Relaxed crystal structures

Zn2InPN4 (Pc), relaxed in r2SCAN:
{"group": "Pc", "cell": {"a": 5.233, "b": 5.546, "c": 8.251, "beta": 129.37}, "sites": [["Zn", "2a", 0, 0.1488, 0], ["Zn", "2a", 0.2493, 0.3171, 0.7512], ["In", "2a", 0.7447, 0.3289, 0.2457], ["P", "2a", 0.4976, 0.1733, 0.4989], ["N", "2a", 0.1915, 0.1729, 0.5076], ["N", "2a", 0.3733, 0.3229, 0.2835], ["N", "2a", 0.6033, 0.1045, -0.0098], ["N", "2a", 0.8268, 0.3045, 0.715]]}
